Relaxed surfaces of Tm2MnGe4O12 (Cmme)

Miller indices refer to the conventional cell with roughly a = 14.0 Å, b = 14.1 Å, c = 5.0 Å. A slab's termination, or an adsorbate's site, needn't be the most stable one. Unless it was free, the lattice is the bulk crystal's, which may come from another functional.

A (221) slab (24 Ge, 6 Mn, 72 O and 12 Tm atoms), relaxed in r2SCAN+U:
114
Lattice="9.8356 0 0 0.0879 13.9545 0 0 0 26.6347" pbc="T T F"
O 2.995 3.72 7.6
O 3.995 6.571 7.941
O 1.38 13.672 7.868
Tm 2.554 1.723 8.21
Ge 3.023 5.236 8.361
O 0.5 2.353 8.529
O 3.418 11.086 8.49
O 3.867 13.792 8.467
Ge 2.589 12.629 8.622
O 5.332 9.192 9.235
O 4.534 2.032 9.348
O 8.67 4.804 9.389
O 1.631 5.568 9.376
O 8.96 12.139 9.432
Tm 9.807 0.194 9.609
Ge 9.63 3.435 9.71
Tm 5.039 7.24 9.656
Ge 4.642 10.668 9.729
Mn 9.547 6.546 9.843
O 4.212 4.929 9.991
O 1.301 9.551 9.983
Mn 5.111 13.947 10.019
O 8.094 7.94 10.122
Ge 0.353 11.075 10.143
O 8.498 2.033 10.197
O 5.709 11.967 10.151
O 1.638 12.353 10.159
O 1.887 1.118 10.26
Ge 4.709 3.317 10.419
O 3.239 7.504 10.888
O 6.652 0.33 11.203
O 0.718 3.679 11.239
Ge 2.435 9.03 11.282
O 3.758 10.281 11.306
O 6.148 3.23 11.442
Ge 7.364 1.862 11.52
Tm 2.358 5.373 11.497
O 9.21 10.675 11.512
Ge 7.489 8.515 11.612
Tm 7.513 12.12 11.588
Ge 2.515 1.508 11.786
O 3.433 3.063 11.769
O 0.588 6.582 11.823
O 6.122 7.264 11.761
O 9.369 13.674 11.805
O 3.794 0.317 12.03
O 6.665 10.004 11.977
O 4.273 5.457 12.817
O 1.706 9.06 12.855
O 8.151 2.22 13.019
O 5.708 12.474 13.023
O 1.311 1.484 13.081
O 8.508 8.297 13.076
Ge 5.092 6.943 13.178
Tm 0.044 3.466 13.317
Mn 4.962 3.466 13.317
Ge 9.67 6.997 13.319
Mn 0.088 10.443 13.317
Tm 5.006 10.443 13.317
Ge 0.342 13.89 13.316
Ge 4.919 13.944 13.457
O 1.772 4.712 13.616
O 8.613 5.448 13.553
O 4.304 8.412 13.612
O 1.503 12.589 13.559
O 5.651 1.475 13.818
O 8.305 11.826 13.78
O 6.129 6.615 14.604
O 3.346 10.882 14.658
O 9.335 0.35 14.811
Ge 7.408 5.424 14.849
O 0.643 7.213 14.83
O 6.49 3.869 14.865
O 3.889 13.622 14.873
Tm 2.498 8.767 15.047
Ge 2.522 12.372 15.023
Tm 7.565 1.559 15.138
Ge 2.56 5.07 15.114
O 0.801 10.211 15.123
O 3.775 3.702 15.192
O 6.253 10.605 15.329
O 9.206 3.253 15.396
O 3.271 6.602 15.432
Ge 7.576 11.856 15.353
O 6.773 13.382 15.747
Ge 5.214 3.615 16.215
O 1.426 4.899 16.438
O 8.037 5.814 16.375
O 8.374 8.533 16.476
O 4.302 8.92 16.484
Ge 9.658 9.811 16.491
O 1.917 12.946 16.513
O 5.711 2.003 16.644
Mn 4.9 6.939 16.615
O 8.71 11.336 16.651
Mn 0.377 0.386 16.792
Ge 0.294 3.497 16.925
Ge 5.37 10.219 16.906
Tm 0.116 6.738 17.025
Tm 4.972 13.647 16.978
O 1.254 2.128 17.246
O 1.051 8.748 17.203
O 8.292 1.364 17.258
O 5.389 4.9 17.287
O 4.679 11.694 17.4
Ge 7.423 8.257 18.012
O 9.423 4.579 18.105
O 6.593 9.801 18.145
O 6.145 7.095 18.168
Ge 6.901 1.696 18.273
Tm 7.37 5.209 18.425
O 5.929 0.361 18.694
O 8.632 7.215 18.766
O 6.928 3.212 19.035

A (210) slab (32 Ge, 8 Mn, 96 O and 16 Tm atoms), relaxed in r2SCAN+U:
152
Lattice="4.9496 0 0 0 31.1862 0 0 0 27.8575" pbc="T T F"
O 3.096 21.749 7.659
O 0.83 24.588 7.825
O 1.421 27.406 7.927
O 3.568 11.946 8.075
Tm 4.929 22.806 8.119
O 4.353 4.448 8.235
O 3.244 1.234 8.323
O 0.736 20.281 8.488
O 1.64 17.098 8.657
O 1.428 9.318 8.847
O 3.284 7.146 8.897
Ge 2.236 21.003 8.915
Mn 4.635 2.503 8.984
Ge 3.245 5.44 8.966
Ge 2.2 28.472 8.952
Ge 2.783 13.054 9.08
Tm 0.124 26.04 9.069
O 3.89 28.326 9.236
O 1.547 30.125 9.239
Tm 0.077 10.86 9.322
O 3.356 14.72 9.345
Mn 0.284 18.486 9.343
O 3.716 24.196 9.266
O 1.083 12.934 9.385
Ge 2.403 0.537 9.628
O 1.449 22.435 9.807
O 1.95 4.833 9.94
Ge 2.5 8.461 9.853
Ge 2.544 16.379 9.888
O 1.059 1.499 10.208
O 3.23 20.237 10.179
Ge 2.4 23.858 10.3
O 3.823 9.436 10.443
O 4.004 17.127 10.466
O 1.439 27.837 10.61
O 3.541 12.41 10.719
Tm 0.072 14.282 10.84
O 1.285 25.097 10.755
Tm 4.838 29.513 10.78
O 3.571 0.036 10.878
O 3.723 2.866 10.879
O 1.488 15.786 11.199
O 1.725 7.728 11.304
O 1.067 10.852 11.305
O 1.26 18.55 11.275
O 3.91 26.297 11.279
Ge 2.536 3.967 11.42
Ge 2.488 19.675 11.683
O 3.276 23.291 11.781
Ge 2.563 27.191 11.823
Ge 2.345 11.818 11.917
Tm 4.89 1.444 12.206
O 3.37 5.406 12.21
Mn 0.05 9.218 12.219
O 1.098 30.602 12.193
O 1.146 3.509 12.315
O 1.575 13.348 12.443
O 3.877 15.128 12.398
Mn 4.913 24.881 12.45
O 3.318 28.774 12.372
Tm 0.06 17.184 12.557
O 1.666 21.016 12.593
Ge 2.521 6.943 12.721
O 3.788 19.129 12.695
O 3.258 11.039 13.175
Ge 2.436 22.588 13.164
O 1.661 26.592 13.212
Ge 2.458 30.171 13.164
O 3.779 7.953 13.331
Ge 2.46 14.717 13.289
O 3.655 2.897 13.594
O 3.67 0.105 13.654
O 1.212 6.422 13.724
O 1.083 23.525 13.656
Tm 0.026 4.613 13.791
O 1.249 15.762 13.911
O 1.249 9.166 13.951
O 1.213 18.506 14.138
Tm 0.027 20.315 14.071
O 1.082 1.402 14.205
O 3.67 24.821 14.207
O 3.655 22.03 14.267
O 3.779 16.975 14.532
Ge 2.459 10.211 14.573
O 1.661 29.522 14.649
Ge 2.435 2.34 14.697
O 3.258 13.888 14.687
Ge 2.458 25.942 14.696
Ge 2.522 17.984 15.141
O 3.787 5.798 15.167
O 1.666 3.912 15.268
Tm 0.06 7.744 15.305
Mn 4.913 0.047 15.411
O 1.575 11.579 15.419
O 3.877 9.799 15.465
O 1.146 21.418 15.547
O 3.318 27.339 15.488
Mn 0.051 15.71 15.644
O 3.37 19.521 15.652
Tm 4.89 23.483 15.655
O 1.098 25.511 15.668
Ge 2.346 13.11 15.946
Ge 2.564 28.922 16.038
O 3.276 1.637 16.079
Ge 2.488 5.253 16.179
Ge 2.536 20.96 16.442
O 1.26 6.378 16.587
O 1.067 14.075 16.557
O 1.726 17.199 16.558
O 3.91 29.817 16.581
O 1.488 9.142 16.663
Tm 0.072 10.646 17.022
O 3.723 22.062 16.982
O 3.571 24.892 16.983
O 3.541 12.518 17.144
Tm 4.838 26.6 17.081
O 1.285 31.018 17.107
O 1.439 28.276 17.251
O 4.004 7.8 17.396
O 3.823 15.492 17.419
Ge 2.4 1.07 17.56
O 3.23 4.69 17.683
O 1.059 23.428 17.653
O 1.95 20.095 17.922
Ge 2.544 8.548 17.974
Ge 2.5 16.466 18.009
O 1.448 2.492 18.055
Ge 2.403 24.391 18.233
Mn 0.284 6.442 18.519
O 3.357 10.208 18.517
O 1.083 11.993 18.477
Tm 0.077 14.068 18.541
O 3.716 0.732 18.594
O 1.547 25.989 18.622
O 3.89 27.788 18.624
Ge 2.783 11.873 18.782
Tm 0.124 30.074 18.793
Ge 2.235 3.924 18.947
Ge 3.245 19.488 18.896
Mn 4.635 22.425 18.877
Ge 2.2 27.642 18.909
O 1.429 15.609 19.015
O 3.284 17.782 18.965
O 1.64 7.83 19.205
O 0.735 4.646 19.374
O 3.244 23.694 19.538
O 4.353 20.48 19.626
Tm 4.928 2.121 19.743
O 3.568 12.981 19.787
O 1.422 28.709 19.934
O 0.827 0.339 20.039
O 3.095 3.178 20.203

A (120) slab (32 Ge, 8 Mn, 96 O and 16 Tm atoms), relaxed in r2SCAN+U with the first 56 atoms held:
152
Lattice="4.9496 0 0 0 31.0195 0 0 0 27.6429" pbc="T T F"
Ge 2.509 3.601 11.597
O 1.617 15.414 11.648
Ge 2.441 19.111 11.597
O 3.333 30.924 11.648
Ge 2.509 11.47 11.823
Ge 2.441 26.98 11.823
O 3.775 8.093 12.225
O 1.175 23.603 12.225
O 1.682 2.199 12.324
O 3.268 17.709 12.324
Tm 0 6.126 12.421
Tm 0 13.881 12.421
Tm 0 21.636 12.421
Tm 0 29.391 12.421
O 1.682 10.053 12.519
O 3.268 25.562 12.519
O 3.775 4.158 12.617
O 1.175 19.668 12.617
Ge 2.509 0.782 13.02
Ge 2.441 16.292 13.02
Ge 2.509 8.651 13.245
O 3.333 12.348 13.195
Ge 2.441 24.16 13.245
O 1.617 27.857 13.195
O 3.729 15.263 13.552
O 1.22 30.773 13.552
O 1.22 7.611 13.756
O 3.729 23.121 13.756
O 1.175 4.799 13.887
O 3.775 20.309 13.887
Mn 0 3.035 13.98
Mn 0 18.545 13.98
O 3.775 1.271 14.074
O 1.175 16.781 14.074
O 1.22 13.969 14.205
O 3.729 29.478 14.205
O 3.729 6.317 14.409
O 1.22 21.826 14.409
Ge 2.509 12.929 14.716
Ge 2.441 28.439 14.716
O 3.333 9.232 14.766
O 1.617 24.742 14.766
Ge 2.441 5.288 14.941
Ge 2.509 20.798 14.941
O 1.175 1.912 15.344
O 3.775 17.422 15.344
O 1.682 11.527 15.442
O 3.268 27.037 15.442
Tm 0 7.699 15.54
Tm 0 15.454 15.54
Tm 0 23.209 15.54
Tm 0 30.964 15.54
O 3.268 3.871 15.637
O 1.682 19.381 15.637
O 3.775 13.487 15.736
O 1.175 28.996 15.736
O 3.741 1.369 7.893
O 1.208 16.879 7.893
O 3.473 11.189 7.986
O 4.008 14.017 7.997
O 1.477 26.698 7.986
O 0.941 29.526 7.996
O 1.269 3.112 8.221
O 3.681 18.622 8.221
Mn 0.032 15.441 8.262
Mn 4.917 30.95 8.262
O 1.58 6.162 8.595
O 3.37 21.672 8.595
Ge 2.506 2.116 8.81
Ge 2.444 17.625 8.81
Ge 2.706 10.107 9.029
Ge 2.244 25.617 9.029
O 1.248 14.224 9.149
O 3.701 29.733 9.149
Tm 0.233 4.687 9.197
Tm 4.84 12.381 9.173
Tm 4.717 20.196 9.197
Tm 0.109 27.891 9.173
O 3.317 8.472 9.277
O 1.633 23.981 9.277
O 1.035 10.328 9.375
O 3.914 25.838 9.375
O 1.541 0.705 9.53
O 3.408 16.215 9.53
Ge 2.455 6.953 9.851
Ge 2.494 22.462 9.851
O 3.368 3.018 10.111
O 1.581 18.528 10.111
Ge 2.515 14.805 10.153
Ge 2.434 30.315 10.153
O 3.809 5.974 10.379
O 1.14 21.484 10.379
O 3.608 10.854 10.614
O 1.341 26.364 10.614
O 3.681 13.639 10.692
O 1.269 29.149 10.692
Mn 0.055 9.046 10.782
Mn 4.895 24.555 10.782
O 1.208 4.626 11.071
O 1.313 7.474 11.074
O 3.742 20.135 11.071
O 3.637 22.984 11.074
O 1.163 12.43 11.297
O 3.786 27.94 11.297
Ge 2.458 10.092 16.064
Ge 2.491 25.602 16.064
O 1.62 6.26 16.296
O 3.33 21.77 16.296
Ge 2.42 2.471 16.408
Ge 2.529 17.981 16.408
O 1.108 9.185 16.61
O 3.841 24.694 16.61
O 3.737 1.423 16.87
O 1.319 14.077 16.884
O 1.212 16.933 16.87
O 3.63 29.587 16.884
Mn 0.052 12.527 17.144
Mn 4.898 28.037 17.144
O 3.594 10.705 17.264
O 1.355 26.215 17.264
O 3.718 7.874 17.362
O 1.232 23.384 17.362
O 1.138 0.033 17.562
O 3.811 15.543 17.562
Ge 2.4 6.802 17.873
Ge 2.549 22.311 17.873
O 1.623 2.954 17.954
O 3.326 18.464 17.954
Ge 2.458 14.582 18.115
Ge 2.491 30.092 18.115
O 3.182 5.373 18.483
O 1.068 11.227 18.537
O 1.767 20.883 18.482
O 3.881 26.737 18.537
Tm 0.034 9.239 18.622
Tm 4.916 24.749 18.622
Tm 4.746 1.337 18.727
O 3.329 13.048 18.685
Tm 0.203 16.847 18.727
O 1.62 28.557 18.685
O 1.32 7.594 18.929
Ge 2.755 11.391 18.871
O 3.63 23.103 18.929
Ge 2.195 26.901 18.871
Ge 2.526 3.91 19.271
Ge 2.422 19.42 19.271
O 1.601 15.396 19.365
O 3.348 30.906 19.365
O 3.926 3.002 19.688
O 1.023 18.512 19.688
O 3.516 10.257 19.881
O 1.433 25.767 19.881

A (010) slab (16 Ge, 4 Mn, 48 O and 8 Tm atoms), relaxed in r2SCAN+U:
76
Lattice="4.9496 0 0 0 13.8474 0 0 0 29.2717" pbc="T T F"
O 3.397 8.878 7.766
O 1.554 11.897 7.766
Tm 0 10.387 7.88
Ge 2.566 8.566 9.245
Ge 2.384 12.208 9.246
O 3.638 2.781 9.292
O 1.315 4.145 9.292
O 1.674 7.001 9.358
O 1.137 9.592 9.417
O 3.813 11.182 9.418
O 3.278 13.773 9.358
Ge 2.7 1.515 9.869
Ge 2.253 5.411 9.868
O 1.046 1.466 10.323
O 3.907 5.46 10.323
O 3.617 8.641 10.643
O 1.334 12.132 10.644
Tm 0.001 3.463 10.817
Mn 4.937 7.099 11.041
Mn 0.015 13.674 11.042
Tm 0.001 10.386 11.281
O 3.537 1.51 11.63
O 1.414 5.415 11.629
O 1.084 8.535 12.057
O 3.867 12.238 12.058
O 1.156 2.711 12.831
O 3.795 4.215 12.83
Ge 2.404 1.529 12.975
Ge 2.547 5.396 12.975
O 3.316 6.98 13.068
Ge 2.438 8.534 13.097
Ge 2.512 12.239 13.097
O 1.634 13.793 13.067
O 3.701 9.707 13.167
O 1.249 11.066 13.167
O 3.321 1.751 14.498
Tm 0 3.463 14.498
O 1.629 5.174 14.498
O 1.628 8.675 14.773
Tm 0 10.387 14.774
O 3.321 12.098 14.774
O 1.248 2.783 16.105
O 3.7 4.142 16.104
O 1.634 0.057 16.204
Ge 2.511 1.61 16.174
Ge 2.438 5.315 16.175
O 3.315 6.869 16.205
Ge 2.546 8.453 16.296
Ge 2.403 12.32 16.296
O 3.794 9.634 16.441
O 1.155 11.139 16.441
O 3.866 1.611 17.214
O 1.082 5.314 17.214
O 1.412 8.434 17.642
O 3.536 12.339 17.643
Tm 4.949 3.462 17.99
Mn 0.013 0.175 18.23
Mn 4.935 6.751 18.229
Tm 4.948 10.387 18.455
O 1.332 1.717 18.628
O 3.616 5.209 18.627
O 3.904 8.389 18.948
O 1.043 12.384 18.949
Ge 2.25 8.438 19.402
Ge 2.697 12.335 19.403
O 3.276 0.077 19.914
O 3.813 2.668 19.854
O 1.137 4.258 19.854
O 1.671 6.849 19.914
Ge 2.383 1.642 20.027
Ge 2.566 5.284 20.026
O 1.311 9.704 19.979
O 3.635 11.068 19.979
Tm 0 3.463 21.392
O 1.553 1.954 21.506
O 3.396 4.973 21.505

A (120) slab (32 Ge, 8 Mn, 96 O and 16 Tm atoms), relaxed in r2SCAN+U with the first 54 atoms held:
152
Lattice="4.9496 0 0 0 31.0195 0 0 0 27.9609" pbc="T T F"
Ge 2.509 11.47 11.823
Ge 2.441 26.98 11.823
O 3.775 8.093 12.225
O 1.175 23.603 12.225
O 1.682 2.199 12.324
O 3.268 17.709 12.324
Tm 0 6.126 12.421
Tm 0 13.881 12.421
Tm 0 21.636 12.421
Tm 0 29.391 12.421
O 1.682 10.053 12.519
O 3.268 25.562 12.519
O 3.775 4.158 12.617
O 1.175 19.668 12.617
Ge 2.509 0.782 13.02
Ge 2.441 16.292 13.02
Ge 2.509 8.651 13.245
O 3.333 12.348 13.195
Ge 2.441 24.16 13.245
O 1.617 27.857 13.195
O 3.729 15.263 13.552
O 1.22 30.773 13.552
O 1.22 7.611 13.756
O 3.729 23.121 13.756
O 1.175 4.799 13.887
O 3.775 20.309 13.887
Mn 0 3.035 13.98
Mn 0 18.545 13.98
O 3.775 1.271 14.074
O 1.175 16.781 14.074
O 1.22 13.969 14.205
O 3.729 29.478 14.205
O 3.729 6.317 14.409
O 1.22 21.826 14.409
Ge 2.509 12.929 14.716
Ge 2.441 28.439 14.716
O 3.333 9.232 14.766
O 1.617 24.742 14.766
Ge 2.441 5.288 14.941
Ge 2.509 20.798 14.941
O 1.175 1.912 15.344
O 3.775 17.422 15.344
O 1.682 11.527 15.442
O 3.268 27.037 15.442
Tm 0 7.699 15.54
Tm 0 15.454 15.54
Tm 0 23.209 15.54
Tm 0 30.964 15.54
O 3.268 3.871 15.637
O 1.682 19.381 15.637
O 3.775 13.487 15.736
O 1.175 28.996 15.736
Ge 2.509 10.11 16.138
Ge 2.441 25.62 16.138
O 3.654 3.393 7.712
O 1.296 18.903 7.712
O 3.563 11.174 8
O 1.387 26.684 8
O 1.466 6.115 8.604
O 3.483 21.625 8.605
Ge 2.737 2.403 8.77
Ge 2.212 17.913 8.77
O 2.779 0.631 8.893
O 2.171 16.141 8.893
O 1.095 2.772 8.99
Ge 2.713 10.102 8.989
O 3.854 18.282 8.989
Ge 2.237 25.612 8.989
Tm 0.03 4.531 9.087
O 1.569 13.568 9.062
Tm 4.919 20.041 9.087
O 3.381 29.078 9.062
O 3.249 8.454 9.279
Tm 4.926 12.294 9.313
O 1.7 23.964 9.279
Tm 0.024 27.803 9.313
O 1.057 10.325 9.418
O 3.893 25.835 9.418
Ge 2.368 6.841 9.853
Ge 2.581 22.351 9.853
Ge 2.343 14.805 9.964
Ge 2.607 30.314 9.964
O 3.529 2.992 10.301
O 1.421 18.502 10.301
O 3.792 5.997 10.417
O 1.158 21.507 10.417
O 3.851 13.988 10.517
O 1.099 29.498 10.517
Mn 4.928 8.894 10.616
O 3.618 10.886 10.638
Mn 0.022 24.404 10.616
O 1.332 26.395 10.638
O 1.229 4.729 11.136
O 1.32 7.497 11.118
O 3.721 20.239 11.136
O 3.63 23.007 11.118
O 1.095 12.365 11.427
O 3.855 27.875 11.427
Ge 2.499 3.636 11.554
Ge 2.451 19.146 11.554
O 1.656 15.295 11.664
O 3.294 30.805 11.664
Ge 2.466 2.445 16.321
Ge 2.483 17.954 16.321
O 1.605 6.238 16.361
O 3.345 21.748 16.361
O 1.185 9.143 16.732
O 3.764 24.652 16.732
O 3.764 1.438 16.898
O 1.186 16.947 16.898
Mn 0.133 12.481 16.983
O 1.303 14.108 16.98
Mn 4.817 27.991 16.983
O 3.646 29.617 16.98
O 3.645 10.778 17.318
O 1.305 26.288 17.318
O 3.671 7.999 17.436
O 1.278 23.509 17.436
O 1.157 0.072 17.615
O 3.793 15.582 17.615
Ge 2.382 6.881 17.837
Ge 2.567 22.39 17.837
O 1.702 3.001 17.925
O 3.248 18.51 17.925
Ge 2.445 14.627 18.189
Ge 2.505 30.136 18.189
O 3.316 5.507 18.487
O 1.633 21.017 18.487
O 1.094 11.247 18.564
O 3.855 26.756 18.564
Tm 4.787 1.361 18.713
Tm 0.06 9.304 18.663
Tm 0.162 16.87 18.713
Tm 4.89 24.814 18.663
O 3.305 13.121 18.826
O 1.645 28.631 18.826
Ge 2.778 11.461 18.912
Ge 2.172 26.971 18.912
O 1.107 7.313 18.964
O 3.843 22.823 18.964
Ge 2.608 3.919 19.149
Ge 2.341 19.429 19.149
O 3.325 0.028 19.418
O 1.625 15.537 19.418
O 4.154 3.274 19.537
O 0.795 18.784 19.537
Mn 0.114 5.387 19.613
Mn 4.836 20.897 19.613
O 3.497 10.245 19.886
O 1.452 25.755 19.886
O 1.614 4.475 20.416
O 3.335 19.985 20.416

A (041) slab (32 Ge, 8 Mn, 96 O and 16 Tm atoms, net moment 2 μB), relaxed in r2SCAN+U with the first 63 atoms held:
152
Lattice="13.8474 0 0 -6.9237 12.116 0 0 0 26.7154" pbc="T T F"
O 6.924 0.304 11.394
Ge 5.345 7.118 11.64
Ge 8.502 7.118 11.64
O 5.307 2.674 11.666
O 8.541 2.674 11.666
Ge -1.579 7.173 11.679
Ge 1.579 7.173 11.679
Ge 1.579 0.915 11.846
Ge 12.269 0.915 11.846
Mn 0 4.044 11.762
Tm 3.462 4.044 11.762
Mn 6.924 4.044 11.762
Tm 10.386 4.044 11.762
Tm -3.462 10.102 11.762
Tm 3.462 10.102 11.762
Ge 5.345 0.97 11.885
Ge 8.502 0.97 11.885
O 5.307 5.414 11.859
O 8.541 5.414 11.859
O 6.924 7.784 12.13
O 0 1.6 12.309
O -4.187 8.164 12.392
O 4.187 8.164 12.392
O 2.737 1.974 12.579
O 11.111 1.974 12.579
O -5.179 11.423 12.695
O 5.179 11.423 12.695
O -1.617 4.594 13.021
O 1.617 4.594 13.021
O -1.617 7.538 13.358
O 1.617 7.538 13.358
O 5.179 0.709 13.684
O 8.668 0.709 13.684
O -2.737 10.158 13.799
O 2.737 10.158 13.799
O 4.187 3.968 13.986
O 9.66 3.968 13.986
O 0 10.532 14.07
O 6.924 4.348 14.248
O 5.307 6.718 14.52
O 8.541 6.718 14.52
Ge -5.345 11.162 14.494
Ge -1.579 11.217 14.532
Ge 1.579 11.217 14.532
Ge 5.345 11.162 14.494
Tm 3.462 2.03 14.616
Tm 10.386 2.03 14.616
Tm -3.462 8.088 14.616
Mn 0 8.088 14.616
Tm 3.462 8.088 14.616
Mn 6.924 8.088 14.616
Ge -1.579 4.959 14.7
Ge 1.579 4.959 14.7
Ge 5.345 5.014 14.739
Ge 8.502 5.014 14.739
O -5.307 9.458 14.713
O 5.307 9.458 14.713
O 6.924 11.828 14.984
O 2.737 0.092 15.246
O 11.111 0.092 15.246
O 0 5.644 15.163
O -2.737 6.018 15.433
O 2.737 6.018 15.433
O -5.465 10.703 8.012
O 11.325 1.697 8.142
O -1.83 4.545 8.058
O 1.998 4.694 8.057
O -2.65 7.83 8.247
O 2.7 7.98 8.237
O 0.189 2.325 8.437
O 3.156 2.105 8.575
O 0.02 8.39 8.695
O -1.678 10.651 8.657
O 1.639 10.746 8.692
O 5.413 1.135 8.808
Ge -1.511 2.979 8.751
Tm -3.168 5.899 8.823
Ge 5.299 8.979 8.84
Ge 1.698 3.203 8.854
Tm 3.328 6.102 8.895
Tm -3.501 11.933 8.93
Tm 10.385 0.025 9.042
O 8.504 1.285 8.999
Ge -1.608 8.942 9.017
Ge 1.613 9.031 9.023
Mn -0.014 11.871 9.043
Ge 4.914 2.741 9.131
Mn 6.98 11.929 9.069
Ge 8.348 9.337 9.222
O 6.686 3.512 9.337
Ge 8.306 2.914 9.423
O 9.492 4.124 9.51
O 4.282 4.246 9.617
O 4.112 10.101 9.695
O 8.581 7.564 9.796
O -3.968 9.931 9.807
O 5.097 7.374 9.88
O 6.779 9.774 9.893
O 1.669 0.37 10.215
O 12.285 0.363 10.219
O -1.65 3.291 10.51
O 1.643 3.392 10.596
O -2.718 6.087 10.911
O 2.705 6.1 10.93
O -1.735 8.78 10.864
O 1.766 8.802 10.867
O -2.684 12.043 11.064
O 2.739 12.078 11.128
O -0.001 6.474 11.263
O -1.76 3.338 15.523
O 1.777 3.342 15.524
O -1.47 8.573 15.71
O 1.407 8.664 15.747
O 6.876 2.209 16.103
O -1.572 11.632 16.18
O 1.472 11.714 16.154
O 8.636 4.628 16.503
O 5.17 4.745 16.507
O 9.741 2.156 16.606
O 4.192 2.165 16.673
O -4.364 7.803 16.711
O 4.269 8.03 16.799
O 7.066 8.604 16.933
Ge 5.45 9.25 16.957
Ge 5.63 3.077 17.062
Ge -4.994 9.325 17.148
Ge 8.185 2.636 17.295
Tm 10.168 0.054 17.449
Mn -0.016 0.232 17.406
Ge -1.631 3.08 17.372
Ge 1.605 3.126 17.37
Tm 10.355 5.885 17.438
O 5.293 10.862 17.438
Mn 6.821 0.001 17.455
Tm 3.617 0.093 17.483
Tm 3.276 6.104 17.503
Ge -1.713 8.789 17.493
Ge 1.453 8.959 17.581
O -3.151 9.899 17.552
O -5.425 10.922 17.575
O 1.71 1.414 17.668
O 12.141 1.362 17.675
O -0.016 3.673 17.707
O -0.2 9.62 17.942
O 2.583 10.186 17.991
O 2.679 4.226 18.117
O 11.144 4.123 18.182
O -2.089 7.306 18.237
O 1.806 7.387 18.186
O 8.259 1.047 18.264
O 6.837 3.423 18.318
O 5.439 0.406 18.503

A (131) slab (32 Ge, 8 Mn, 96 O and 16 Tm atoms), relaxed in r2SCAN+U with the first 56 atoms held:
152
Lattice="11.0108 0 0 4.5284 13.1995 0 0 0 28.524" pbc="T T F"
Ge 3.309 0.909 11.858
O 6.236 5.549 11.922
O 10.071 1.675 12.038
Tm 6.705 10.637 11.961
Ge 5.604 7.205 12.109
O 6.886 8.35 12.121
O 7.746 3.247 12.27
O 4.52 9.867 12.293
O 8.845 10.193 12.679
Ge 10.175 11.281 12.709
Tm 6.618 1.474 12.785
O 12.142 3.667 12.762
Mn 8.882 8.074 12.785
O 5.622 12.481 12.807
Ge 7.589 4.868 12.86
O 8.919 5.956 12.891
O 2.233 6.281 13.277
O 10.018 12.902 13.3
O 10.878 7.799 13.449
O 3.165 1.273 13.532
Ge 12.16 8.943 13.461
Tm 11.059 5.511 13.609
O 11.528 10.599 13.647
Ge 9.927 2.039 13.712
O 4.842 7.314 13.764
O 4.158 4.529 14.239
O 8.425 1.166 14.27
O 9.786 3.668 14.285
O 6.529 10.247 14.262
Mn 2.225 2.949 14.432
Ge 3.548 6.195 14.401
Tm 4.489 9.549 14.432
Ge 5.43 12.902 14.463
O 11.303 1.369 14.625
O 5.675 2.23 14.579
O 7.036 4.731 14.595
O 13.46 8.85 14.602
O 4.136 11.783 15.1
Ge 5.534 3.858 15.153
O 8.461 8.498 15.217
Tm 4.402 0.386 15.256
O 12.296 4.624 15.333
Ge 7.829 10.154 15.404
O 9.111 11.298 15.416
O 9.971 6.195 15.564
O 6.745 12.816 15.587
Ge 7.871 1.03 16.004
O 11.07 13.141 15.974
O 3.319 2.23 16.102
Tm 8.843 4.423 16.079
O 3.356 6.616 16.057
Mn 11.107 11.023 16.079
Ge 9.814 7.816 16.155
O 11.144 8.904 16.185
O 7.715 2.651 16.594
O 4.458 9.23 16.571
O 3.047 8.367 7.016
O 9.817 1.775 7.38
Ge 12.617 7.327 7.374
Mn 14.277 10.247 7.634
O 4.286 12.091 7.64
O 2.023 4.13 7.656
Tm 11.043 3.642 7.865
O 5.348 9.649 7.972
O 7.246 11.968 8.089
Ge 9.702 0.227 8.176
O 10.369 5.572 8.367
Ge 5.756 11.251 8.533
O 12.765 12.294 8.587
O 4.013 2.61 8.735
O 4.641 5.394 8.675
Tm 4.413 7.717 8.728
Ge 3.337 4.228 8.774
O 5.513 0.269 8.977
O 13.311 6.858 8.975
O 6.592 7.187 9.308
Tm 8.846 11.833 9.425
O 6.746 2.937 9.505
Ge 5.37 1.877 9.559
Mn 6.499 4.997 9.632
O 14.223 9.451 9.558
O 9.958 0.734 9.782
O 11.014 3.304 9.94
Ge 9.903 5.835 10.019
Ge 7.724 8.213 10.043
O 7.792 9.906 10.003
O 8.529 4.781 10.217
O 5.42 11.453 10.242
Ge 12.253 12.359 10.326
Tm 8.827 2.539 10.447
O 9.287 7.546 10.362
O 2.607 4.4 10.459
O 1.934 1.592 10.942
O 10.773 11.419 10.887
O 7.527 0.745 10.984
O 4.324 7.287 10.959
Ge 1.331 3.27 11.097
Tm 13.188 6.621 11.088
Mn 0.139 0.01 11.188
O 11.184 5.85 11.215
Ge 14.19 9.987 11.182
O 7.966 12.475 11.235
O 4.831 1.77 11.319
O 13.55 11.625 11.309
O 12.923 8.835 11.828
O 5.375 4.385 16.787
Ge 14.544 11.986 16.768
Tm 13.227 8.252 16.884
O 9.188 0.344 16.989
O 7.128 10.21 17.035
O 13.198 10.803 17.033
Ge 12.111 4.878 17.058
O 4.27 0.003 17.379
O 10.629 3.877 17.511
O 11.893 6.516 17.653
Ge 3.14 2.503 17.794
Mn 4.481 5.897 17.837
O 6.311 7.519 17.791
O 9.231 7.686 17.801
Ge 5.788 9.216 17.757
O 2.471 4.179 17.937
O 7.889 5.2 17.868
O 4.723 11.948 17.97
O 10.753 11.413 18.19
O 1.915 1.241 18.316
Tm 7.114 12.179 18.351
Tm 6.441 3.45 18.515
Ge 7.773 6.81 18.578
O 3.468 7.492 18.64
O 4.565 2.42 18.739
Ge 12.296 10.831 18.683
Ge 9.902 13.027 18.723
O 6.746 0.936 18.935
O 12.303 9.101 18.875
O 5.407 5.249 19.17
O 5.859 10.082 19.248
Mn 8.58 0.744 19.325
O 8.722 2.658 19.302
Ge 10.239 3.591 19.297
Tm 10.605 7.063 19.589
O 13.146 11.97 19.642
Ge 0.897 1.111 19.785
O 8.752 12.386 19.807
O 10.265 0.474 19.965
O 10.24 5.112 19.998
Ge 13.613 8.19 20.037
O 11.598 2.788 20.131
O 8.41 7.183 20.106
Tm 4.358 11.376 20.096
O 6.077 12.79 20.338
O 3.36 9.585 20.664
O 12.395 7.274 20.78
